Relaxed surfaces of Si2N4C (Aea2)

Miller indices refer to the conventional cell with roughly a = 5.4 Å, b = 13.8 Å, c = 4.8 Å. A slab's termination, or an adsorbate's site, needn't be the most stable one. Unless it was free, the lattice is the bulk crystal's, which may come from another functional.

A (100) slab (4 C, 16 N and 8 Si atoms), relaxed in RPBE:
28
Lattice="4.9318 0 0 -2.4659 7.03 0 0 0 23.4829" pbc="T T F"
N 3.031 4.031 6.926
N 0.857 5.953 7.153
C 3.534 0.13 7.32
Si 1.527 4.433 7.393
N 3.673 1.316 7.472
Si 3.766 2.974 8.009
N 0.543 3.326 8.291
N 3.031 3.072 9.64
Si 1.324 2.72 9.771
N 1.048 1.037 9.962
C -1.36 6.886 10.264
N -1.361 5.703 10.548
Si -1.138 4.025 10.893
N 0.559 3.635 11.063
N 3.025 3.635 12.419
Si 1.328 4.025 12.59
N 1.105 5.703 12.935
C 1.106 6.886 13.219
N 3.514 1.037 13.521
Si 3.79 2.72 13.712
N 0.565 3.072 13.842
N 3.009 3.326 15.192
Si 1.3 2.974 15.474
N 1.207 1.316 16.011
Si -0.939 4.433 16.089
C 1.068 0.13 16.163
N -1.609 5.953 16.329
N 0.565 4.031 16.557

A (100) slab with NH3 added as an adsorbate (8 C, 3 H, 33 N and 16 Si atoms), relaxed in RPBE with the first 36 atoms held:
60
Lattice="2.4659 7.03 0 -9.8636 0 0 0 0 23.4829" pbc="T T F"
N -6.833 4.031 5.676
N -1.901 4.031 5.676
N -4.075 5.953 5.903
N 0.857 5.953 5.903
C -6.33 0.13 6.07
C -1.398 0.13 6.07
Si -3.405 4.433 6.143
Si 1.527 4.433 6.143
N -6.191 1.316 6.222
N -1.259 1.316 6.222
Si -6.097 2.974 6.759
Si -1.166 2.974 6.759
N -4.389 3.326 7.041
N 0.543 3.326 7.041
N -6.832 3.072 8.39
N -1.9 3.072 8.39
Si -8.539 2.72 8.521
Si -3.608 2.72 8.521
N -8.816 1.037 8.712
N -3.884 1.037 8.712
C -6.292 6.886 9.014
C -1.36 6.886 9.014
N -6.293 5.703 9.298
N -1.361 5.703 9.298
Si -6.07 4.025 9.643
Si -1.138 4.025 9.643
N -4.373 3.635 9.813
N 0.559 3.635 9.813
N -6.838 3.635 11.169
N -1.907 3.635 11.169
Si -3.604 4.025 11.34
Si 1.328 4.025 11.34
N -3.827 5.703 11.685
N 1.105 5.703 11.685
C -3.826 6.886 11.969
C 1.106 6.886 11.969
N -6.338 1.042 12.246
N -1.417 1.038 12.254
Si -1.149 2.713 12.448
Si -6.071 2.728 12.477
N -4.362 3.076 12.598
N 0.552 3.078 12.588
N -1.919 3.29 13.941
N -6.858 3.239 13.974
Si -8.555 2.841 14.174
Si -3.633 2.92 14.218
N -8.681 1.189 14.643
N -3.661 1.198 14.629
C -3.79 0.036 14.894
Si -0.919 4.338 14.863
C -6.282 7.029 14.857
N -6.413 5.847 15.135
Si -5.953 4.188 15.158
N -1.506 5.872 15.189
N -4.371 3.805 15.412
N 0.559 3.835 15.353
H -7.953 3.906 16.528
N -6.92 3.793 16.764
H -6.741 2.842 17.095
H -6.65 4.448 17.502

A (100) slab (8 C, 32 N and 16 Si atoms), relaxed in RPBE with the first 36 atoms held:
56
Lattice="2.4659 7.03 0 -9.8636 0 0 0 0 23.4829" pbc="T T F"
N -6.833 4.031 5.676
N -1.901 4.031 5.676
N -4.075 5.953 5.903
N 0.857 5.953 5.903
C -6.33 0.13 6.07
C -1.398 0.13 6.07
Si -3.405 4.433 6.143
Si 1.527 4.433 6.143
N -6.191 1.316 6.222
N -1.259 1.316 6.222
Si -6.097 2.974 6.759
Si -1.166 2.974 6.759
N -4.389 3.326 7.041
N 0.543 3.326 7.041
N -6.832 3.072 8.39
N -1.9 3.072 8.39
Si -8.539 2.72 8.521
Si -3.608 2.72 8.521
N -8.816 1.037 8.712
N -3.884 1.037 8.712
C -6.292 6.886 9.014
C -1.36 6.886 9.014
N -6.293 5.703 9.298
N -1.361 5.703 9.298
Si -6.07 4.025 9.643
Si -1.138 4.025 9.643
N -4.373 3.635 9.813
N 0.559 3.635 9.813
N -6.838 3.635 11.169
N -1.907 3.635 11.169
Si -3.604 4.025 11.34
Si 1.328 4.025 11.34
N -3.827 5.703 11.685
N 1.105 5.703 11.685
C -3.826 6.886 11.969
C 1.106 6.886 11.969
N -6.35 1.037 12.272
N -1.418 1.037 12.272
Si -6.073 2.72 12.462
Si -1.141 2.72 12.461
N -4.366 3.073 12.593
N 0.566 3.072 12.593
N -6.854 3.328 13.942
N -1.922 3.327 13.941
Si -8.562 2.974 14.223
Si -3.631 2.975 14.224
N -8.655 1.317 14.763
N -3.723 1.317 14.761
Si -5.87 4.435 14.839
Si -0.937 4.434 14.837
C -8.794 0.132 14.915
C -3.861 0.132 14.911
N -6.542 5.954 15.079
N -1.608 5.954 15.074
N -4.367 4.031 15.309
N 0.565 4.03 15.307
